Relaxed surfaces of CaNd2Os3Si9 (I4mm)

Miller indices refer to the conventional cell with roughly a = 4.2 Å, c = 29.8 Å. A slab's termination, or an adsorbate's site, needn't be the most stable one. Unless it was free, the lattice is the bulk crystal's, which may come from another functional.

A (101) slab (3 Ca, 6 Nd, 9 Os and 27 Si atoms), relaxed in r2SCAN with the first 15 atoms held:
45
Lattice="4.2303 0 0 -2.1151 15.0484 0 0 0 27.7256" pbc="T T F"
Si 2.115 1.988 11.948
Si 0 3.535 12.168
Os 0 5.857 12.498
Si 2.115 6.905 12.646
Nd 0 9.232 12.977
Si 2.115 11.838 13.347
Si 0 13.385 13.566
Os 2.115 0.651 13.895
Si 0 1.691 14.042
Nd 2.115 4.038 14.376
Si 0 6.608 14.74
Si 2.115 8.18 14.964
Os 2.115 10.486 15.291
Si 0 11.54 15.441
Ca 2.115 13.912 15.777
Si 2.117 2.63 7.9
Si 0 4.069 8.054
Os 0 6.423 8.367
Si 2.115 7.494 8.393
Nd 0 9.858 8.949
Si 2.116 12.482 9.182
Si 0.001 13.859 9.382
Os 2.116 1.175 9.725
Si 0.001 2.248 9.876
Nd 2.115 4.689 10.25
Si 0.001 7.167 10.535
Si 2.115 8.736 10.772
Os 2.116 11.07 11.103
Si 0.001 12.147 11.337
Ca 2.115 14.492 11.651
Si 2.115 1.351 16.159
Si 0 2.93 16.333
Os 0 5.262 16.673
Si 2.115 6.329 16.815
Nd 0 8.64 17.149
Si 2.116 11.163 17.532
Si 0 12.779 17.699
Os 2.115 0.039 18.101
Si 0 1.08 18.339
Nd 2.115 3.478 18.408
Si 0.001 6.072 18.949
Si 2.115 7.502 19.116
Os 2.115 9.861 19.446
Si 0 10.864 19.541
Ca 2.115 13.297 19.703

A (101) slab (3 Ca, 6 Nd, 9 Os and 27 Si atoms), relaxed in r2SCAN with the first 15 atoms held:
45
Lattice="4.2303 0 0 -2.1151 15.0484 0 0 0 27.7149" pbc="T T F"
Si 2.115 11.838 11.948
Si 0 13.385 12.168
Os 2.115 0.651 12.497
Si 0 1.691 12.644
Nd 2.115 4.038 12.977
Si 0 6.608 13.342
Si 2.115 8.18 13.565
Os 2.115 10.486 13.893
Si 0 11.54 14.042
Ca 2.115 13.912 14.379
Si 2.115 1.394 14.738
Si 0 2.94 14.958
Os 0 5.263 15.288
Si 2.115 6.31 15.436
Nd 0 8.637 15.767
Si 2.115 12.537 7.963
Si -0.001 13.935 8.129
Os 2.115 1.238 8.384
Si -0.001 2.292 8.414
Nd 2.115 4.676 8.937
Si 0 7.265 9.129
Si 2.115 8.661 9.313
Os 2.115 11.013 9.717
Si 0 12.112 9.934
Ca 2.115 14.585 10.306
Si 2.115 1.967 10.548
Si 0 3.53 10.781
Os 0 5.866 11.098
Si 2.115 6.924 11.296
Nd 0 9.214 11.601
Si 2.115 11.221 16.147
Si 0 12.771 16.282
Os 2.115 0.045 16.683
Si 0 1.12 16.805
Nd 2.115 3.489 17.141
Si 0.001 5.95 17.531
Si 2.115 7.564 17.707
Os 2.115 9.868 18.101
Si 0 10.909 18.186
Ca 2.116 13.33 18.381
Si 2.117 0.932 18.883
Si 0.001 2.327 19.104
Os 0 4.666 19.441
Si 2.115 5.68 19.674
Nd 0 8.122 19.69

A (100) slab (5 Ca, 10 Nd, 15 Os and 45 Si atoms), relaxed in r2SCAN:
75
Lattice="4.2303 0 0 0 29.798 0 0 0 23.9805" pbc="T T F"
Si 0 2.588 7.718
Si 0 7.662 7.745
Si 0 22.481 7.721
Os 2.115 1.541 7.82
Si 2.115 9.097 7.795
Os 2.115 11.478 7.798
Si 0 17.632 7.831
Si 2.115 19.049 7.814
Os 2.115 21.424 7.802
Si 0 27.549 7.804
Nd 2.115 5.018 7.909
Si 0 12.502 7.889
Ca 2.115 14.975 7.921
Nd 2.115 24.895 7.933
Si 2.115 28.96 7.872
Ca 0 0.091 9.922
Si 2.115 2.574 9.865
Si 0 4.157 9.889
Os 0 6.51 9.866
Si 2.115 7.589 9.906
Nd 0 9.921 9.898
Si 2.115 12.5 9.872
Si 0 14.06 9.916
Os 0 16.428 9.878
Si 2.115 17.522 9.918
Nd 0 19.915 9.902
Si 2.115 22.451 9.855
Si 0 24.035 9.89
Os 0 26.388 9.881
Si 2.115 27.491 9.953
Os 2.115 1.558 11.99
Si 0 2.602 11.99
Nd 2.115 4.964 11.99
Si 0 7.534 11.99
Si 2.115 9.136 11.99
Os 2.115 11.458 11.99
Si 0 12.52 11.99
Ca 2.115 14.904 11.99
Si 0 17.486 11.99
Si 2.115 19.093 11.99
Os 2.115 21.439 11.99
Si 0 22.49 11.99
Nd 2.115 24.821 11.99
Si 0 27.451 11.99
Si 2.115 29.016 11.99
Si 2.115 27.491 14.027
Ca 0 0.091 14.058
Si 2.115 2.574 14.116
Si 0 4.157 14.092
Os 0 6.51 14.115
Si 2.115 7.589 14.074
Nd 0 9.921 14.082
Si 2.115 12.5 14.108
Si 0 14.06 14.065
Os 0 16.428 14.103
Si 2.115 17.522 14.062
Nd 0 19.915 14.078
Si 2.115 22.451 14.126
Si 0 24.035 14.09
Os 0 26.388 14.1
Nd 2.115 24.895 16.048
Nd 2.115 5.018 16.072
Si 0 12.502 16.092
Ca 2.115 14.975 16.059
Si 0 17.632 16.149
Si 2.115 28.96 16.109
Os 2.115 1.541 16.161
Si 0 7.662 16.235
Si 2.115 9.097 16.186
Os 2.115 11.478 16.183
Si 2.115 19.049 16.167
Os 2.115 21.424 16.179
Si 0 27.549 16.177
Si 0 2.588 16.263
Si 0 22.481 16.26

A (103) slab (3 Ca, 6 Nd, 9 Os and 27 Si atoms), relaxed in r2SCAN with the first 15 atoms held:
45
Lattice="4.2303 0 0 -2.1151 16.1939 0 0 0 26.1947" pbc="T T F"
Si 0 2.825 11.652
Si 2.115 8.237 11.658
Si 0 13.621 11.652
Si 2.115 4.286 12.274
Si 0 9.675 12.27
Si 2.115 15.058 12.264
Os 0 1.023 13.183
Os 2.115 6.429 13.187
Os 0 11.826 13.186
Si 2.115 1.996 13.598
Si 0 7.409 13.604
Si 2.115 12.793 13.598
Nd 0 4.159 14.519
Ca 2.115 9.613 14.543
Nd 0 14.974 14.527
Si 0 4.5 7.863
Si 2.115 9.916 7.931
Si 0 15.286 7.886
Si 2.115 5.852 8.337
Si 0 0.44 8.359
Si 0 11.226 8.386
Os 0 2.63 9.295
Os 2.115 8.021 9.298
Os 0 13.417 9.304
Si 2.115 3.632 9.718
Si 2.115 14.417 9.719
Si 0 9.026 9.785
Nd 2.115 0.435 10.712
Nd 0 5.822 10.706
Ca 2.115 11.261 10.769
Si 0 1.113 15.539
Si 2.116 6.538 15.542
Si -0.001 11.892 15.533
Si 2.115 2.666 16.12
Si 0 8.055 16.068
Si 2.115 13.431 16.098
Os 2.116 4.771 17.116
Os -0.001 10.14 17.091
Os 2.115 15.538 17.103
Si 2.115 0.262 17.615
Si 0 5.621 17.57
Si 2.115 11.051 17.592
Ca 2.115 7.979 18.149
Nd 0 13.357 18.148
Nd -0.001 2.524 18.154

A (001) slab (2 Ca, 4 Nd, 6 Os and 18 Si atoms), relaxed in r2SCAN with the first 12 atoms held:
30
Lattice="4.2303 0 0 0 8.4605 0 0 0 30.419" pbc="T T F"
Si 2.115 2.115 12.71
Si 2.115 6.345 12.71
Nd 0 0 13.519
Nd 0 4.23 13.519
Os 2.115 2.115 15.056
Os 2.115 6.345 15.056
Si 2.115 0 16.114
Si 0 2.115 16.114
Si 2.115 4.23 16.114
Si 0 6.345 16.114
Si 0 0 17.702
Si 0 4.23 17.702
Si 0 0.004 7.829
Ca 2.115 2.139 8.704
Ca 2.115 6.327 8.701
Os 0 0.001 10.084
Os 0 4.23 10.105
Si 2.115 4.233 11.133
Si 2.115 0.001 11.2
Si 0 2.135 11.171
Si 0 6.327 11.167
Nd 2.115 2.113 18.389
Nd 2.115 6.343 18.41
Os 0 4.245 20.06
Os 0 8.439 20.059
Si 0 6.343 20.834
Si 2.115 0.382 20.999
Si 2.115 3.841 20.999
Si 0 2.113 21.259
Si 2.115 2.109 22.673

A (102) slab (5 Ca, 10 Nd, 15 Os and 45 Si atoms), relaxed in r2SCAN with the first 32 atoms held:
75
Lattice="4.2303 0 0 0 30.9758 0 0 0 27.0094" pbc="T T F"
Os 0 25.387 11.539
Si 2.115 17.767 11.574
Nd 2.115 3.057 11.794
Si 2.115 10.924 11.829
Si 2.115 26.412 11.829
Os 2.115 20.023 12.214
Si 0 12.427 12.256
Si 0 5.554 12.503
Si 0 21.042 12.503
Ca 0 28.716 12.484
Si 2.115 7.081 12.937
Os 0 14.676 12.895
Nd 2.115 23.302 13.145
Si 2.115 0.199 13.182
Si 2.115 15.687 13.182
Si 0 1.701 13.608
Os 2.115 9.322 13.573
Nd 0 17.967 13.829
Si 0 10.346 13.864
Si 0 25.834 13.864
Os 0 3.958 14.249
Si 2.115 27.337 14.291
Si 2.115 4.976 14.538
Ca 2.115 12.65 14.518
Si 2.115 20.464 14.538
Os 2.115 29.586 14.929
Si 0 21.991 14.972
Nd 0 7.237 15.18
Si 0 15.109 15.216
Si 0 30.597 15.216
Si 2.115 16.612 15.643
Os 0 24.232 15.608
Si 2.115 12.136 7.97
Si 0 13.504 8.319
Si 0 6.73 8.54
Si 2.115 8.117 8.842
Os 0 15.804 8.879
Si 2.115 16.847 9.037
Si 2.115 1.366 9.2
Si 0 2.767 9.497
Os 2.115 10.394 9.524
Si 0 11.469 9.87
Nd 0 19.111 9.899
Si 0 27.042 9.884
Os 0 5.053 10.187
Si 2.115 28.415 10.18
Si 2.115 6.1 10.488
Si 2.115 21.709 10.475
Ca 2.115 13.862 10.57
Si 0 23.098 10.837
Os 2.115 30.688 10.86
Si 0 16.219 11.128
Si 0 0.739 11.154
Nd 0 8.403 11.192
Nd 2.115 1.94 15.843
Si 2.115 25.217 15.825
Si 2.115 9.725 15.898
Si 0 11.303 16.243
Os 2.115 18.869 16.316
Ca 0 27.592 16.401
Si 0 4.34 16.562
Si 0 19.846 16.681
Si 2.115 5.928 16.948
Os 0 13.515 16.97
Nd 2.115 22.23 16.965
Si 2.115 30.149 17.236
Si 2.115 14.472 17.376
Si 0 0.533 17.633
Os 2.115 8.149 17.677
Nd 0 16.836 17.65
Si 0 9.134 17.915
Os 0 2.807 18.281
Ca 2.115 11.515 18.302
Si 2.115 3.784 18.633
Nd 0 6.176 18.988

A (116) slab (4 Ca, 8 Nd, 12 Os and 36 Si atoms), relaxed in r2SCAN with the first 30 atoms held:
60
Lattice="5.9825 0 0 0 17.3927 0 0 0 24.422" pbc="T T F"
Si 2.991 2.029 10.322
Si 2.991 7.849 10.335
Si 2.991 13.638 10.331
Nd 0 2.722 10.74
Nd 0 8.502 10.729
Si 1.496 5.717 10.797
Si 4.487 5.717 10.797
Si 1.496 11.528 10.806
Si 4.487 11.528 10.806
Ca 0 14.352 10.76
Si 1.496 17.312 10.798
Si 4.487 17.312 10.798
Os 2.991 4.039 11.533
Os 2.991 9.844 11.537
Os 2.991 15.641 11.537
Si 0 0.486 12.885
Si 0 6.305 12.898
Si 0 12.095 12.893
Nd 2.991 1.179 13.302
Nd 2.991 6.959 13.291
Ca 2.991 12.808 13.323
Si 1.496 4.174 13.36
Si 4.487 4.174 13.36
Si 1.496 9.985 13.368
Si 4.487 9.985 13.368
Si 1.496 15.769 13.36
Si 4.487 15.769 13.36
Os 0 2.495 14.095
Os 0 8.301 14.1
Os 0 14.098 14.099
Si 0 3.517 7.838
Si 0 9.296 7.802
Si 0 15.083 7.914
Si 1.508 1.528 8.265
Si 4.475 1.528 8.265
Nd 2.991 4.276 8.292
Si 1.583 7.29 8.297
Si 4.399 7.29 8.297
Nd 2.991 10.079 8.288
Si 1.566 13.063 8.337
Si 4.416 13.063 8.337
Ca 2.991 15.923 8.294
Os 0 5.596 8.911
Os 0 11.35 8.913
Os 0 17.181 8.925
Si 2.991 10.6 15.517
Si 2.991 16.317 15.62
Si 2.991 4.741 15.657
Nd 0 5.549 15.745
Si 1.646 8.47 15.747
Si 4.336 8.47 15.747
Nd 0 17.162 15.747
Si 1.634 2.657 15.766
Si 4.348 2.657 15.766
Ca 0 11.373 15.775
Si 1.627 14.198 15.754
Si 4.355 14.198 15.754
Os 2.991 0.989 16.575
Os 2.991 6.827 16.586
Os 2.991 12.597 16.612

A (118) slab (5 Ca, 10 Nd, 15 Os and 45 Si atoms), relaxed in r2SCAN with the first 30 atoms held:
75
Lattice="5.9825 0 0 2.9912 19.1087 0 0 0 27.8683" pbc="T T F"
Si 5.982 1.525 11.653
Si 4.487 18.459 11.825
Si 7.478 18.459 11.825
Nd 2.991 2.12 12.13
Os 2.991 16.698 12.328
Si 5.982 7.263 12.425
Si 1.496 5.108 12.612
Si 4.487 5.108 12.612
Ca 2.991 7.912 12.946
Os 5.982 3.341 13.111
Si 5.982 12.996 13.192
Si 4.487 10.841 13.38
Si 7.478 10.841 13.38
Nd 2.991 13.626 13.698
Os 5.982 9.086 13.888
Si 5.982 18.761 13.985
Si 4.487 16.586 14.157
Si 7.478 16.586 14.157
Nd 5.982 0.247 14.463
Os 5.982 14.825 14.661
Si 2.991 5.39 14.757
Si 1.496 3.235 14.944
Si 4.487 3.235 14.944
Ca 5.982 6.039 15.278
Os 2.991 1.468 15.444
Si 2.991 11.123 15.524
Si 1.496 8.968 15.712
Si 4.487 8.968 15.712
Nd 5.982 11.753 16.03
Os 2.991 7.213 16.221
Si 5.982 11.308 7.637
Ca 2.991 11.734 8.455
Si 5.982 16.701 8.63
Si 4.489 14.745 8.781
Si 7.476 14.746 8.78
Nd 2.991 17.437 9.134
Os 5.983 12.91 9.166
Si 2.99 3.291 9.33
Si 1.413 1.26 9.558
Si 4.57 1.26 9.558
Nd 5.982 4.012 9.919
Os 5.982 18.613 9.944
Si 2.991 8.987 10.188
Si 1.453 6.953 10.369
Si 4.529 6.952 10.37
Ca 5.982 9.748 10.617
Os 2.991 5.17 10.716
Si 2.991 14.927 10.807
Si 4.546 12.647 11.073
Si 7.419 12.647 11.074
Os 2.991 10.914 11.518
Nd 5.982 15.515 11.463
Si 4.426 14.759 16.438
Si 7.539 14.759 16.438
Si 2.991 16.916 16.357
Nd 5.982 17.446 16.879
Os 2.991 12.939 17.019
Si 1.327 1.509 17.086
Si 4.656 1.509 17.086
Si 5.983 3.575 17.162
Ca 2.991 4.284 17.516
Os 2.992 18.778 17.795
Si 1.351 7.097 17.856
Si 4.631 7.097 17.857
Si 5.981 9.209 17.977
Nd 2.99 10.036 18.264
Os 5.982 5.401 18.533
Si 4.644 12.858 18.68
Si 7.321 12.857 18.68
Si 5.982 14.88 19.055
Nd 2.991 15.514 19.071
Os 5.982 11.081 19.267
Si 4.348 18.254 19.556
Si 7.617 18.254 19.555
Os 5.982 16.902 20.136

A (114) slab (4 Ca, 8 Nd, 12 Os and 36 Si atoms), relaxed in r2SCAN with the first 24 atoms held:
60
Lattice="5.9825 0 0 2.9912 16.0552 0 0 0 26.6949" pbc="T T F"
Os 2.991 2.703 11.529
Si 4.487 14.575 11.461
Si 7.478 14.575 11.461
Si 5.982 10.873 11.587
Ca 2.991 11.646 11.897
Si 4.487 8.866 12.392
Si 7.478 8.866 12.392
Si 5.982 5.159 12.515
Os 5.982 13.043 12.458
Nd 2.991 5.867 12.799
Si 1.496 3.128 13.312
Si 4.487 3.128 13.312
Os 5.982 7.32 13.383
Si 2.991 15.467 13.431
Nd 2.991 0.162 13.732
Si 4.487 13.46 14.237
Si 7.478 13.46 14.237
Os 5.982 1.589 14.305
Si 2.991 9.759 14.362
Ca 5.982 10.532 14.673
Si 1.496 7.751 15.168
Si 4.487 7.751 15.168
Os 2.991 11.928 15.234
Si 2.991 4.044 15.291
Si 5.982 1.531 8
Si 1.807 5.122 8.067
Si 4.175 5.122 8.067
Nd 2.991 2.306 8.307
Os 5.982 3.749 8.673
Si 4.485 15.731 8.723
Si 7.48 15.731 8.723
Si 2.991 11.926 8.954
Ca 5.982 12.799 9.221
Os 2.991 14.135 9.647
Si 2.991 6.383 9.706
Si 4.573 10.031 9.689
Si 7.392 10.031 9.689
Nd 5.982 6.983 10.006
Si 1.427 4.193 10.57
Si 4.555 4.193 10.57
Os 2.991 8.516 10.566
Si 2.991 0.529 10.661
Nd 5.982 1.277 11.048
Nd 5.982 4.729 15.525
Si 1.454 1.971 16.137
Si 4.529 1.971 16.137
Os 2.991 6.201 16.187
Nd 2.991 15.148 16.404
Si 5.982 14.374 16.538
Si 4.633 12.296 16.841
Si 7.332 12.296 16.841
Os 2.991 0.564 17.096
Si 5.982 8.665 17.187
Ca 2.991 9.502 17.331
Si 1.344 6.531 17.809
Si 4.639 6.531 17.809
Os 5.982 10.823 17.948
Si 5.982 2.829 18.009
Nd 2.991 3.669 18.181
Os 5.982 4.958 18.807
